Relaxed surfaces of La3SnO2 (I4/mmm)

Miller indices refer to the conventional cell with roughly a = 4.8 Å, c = 12.2 Å. A slab's termination, or an adsorbate's site, needn't be the most stable one. Unless it was free, the lattice is the bulk crystal's, which may come from another functional.

A (001) slab with LaSn beyond the crystal's formula (La7O4Sn3), relaxed in r2SCAN:
14
Lattice="4.827 0 0 0 4.827 0 0 0 27.8702" pbc="T T F"
La 0 0 7.804
Sn 2.414 2.414 8.128
O 0 0 10.139
La 2.414 0 10.836
La 0 2.414 10.836
O 2.414 2.414 11.575
Sn 0 0 13.935
La 2.414 2.414 13.935
O 2.414 2.414 16.295
La 2.414 0 17.035
La 0 2.414 17.035
O 0 0 17.732
Sn 2.414 2.414 19.742
La 0 0 20.066

A (001) slab with La2O2 beyond the crystal's formula (La14O10Sn4), relaxed in r2SCAN:
28
Lattice="4.827 0 0 0 9.6541 0 0 0 29.1724" pbc="T T F"
La 2.414 9.628 7.677
O 0 9.631 7.953
La 0 2.179 8.941
La 0 7.425 8.95
O 2.414 1.844 9.035
O 2.414 7.775 9.052
La 2.414 2.407 11.522
La 2.414 7.249 11.536
Sn 0 4.826 11.569
Sn 0 9.651 11.756
O 2.414 2.421 13.879
O 2.414 7.232 13.918
La 2.414 0.006 14.614
La 0 2.408 14.558
La 2.414 4.821 14.612
La 0 7.246 14.561
O 0 4.835 15.254
O 0 9.646 15.293
Sn 2.414 2.416 17.417
La 0 4.819 17.636
Sn 2.414 7.241 17.603
La 0 0.006 17.651
O 0 0.57 20.138
O 0 4.293 20.12
La 2.414 0.235 20.231
La 2.414 4.642 20.222
O 2.414 2.437 21.219
La 0 2.44 21.495
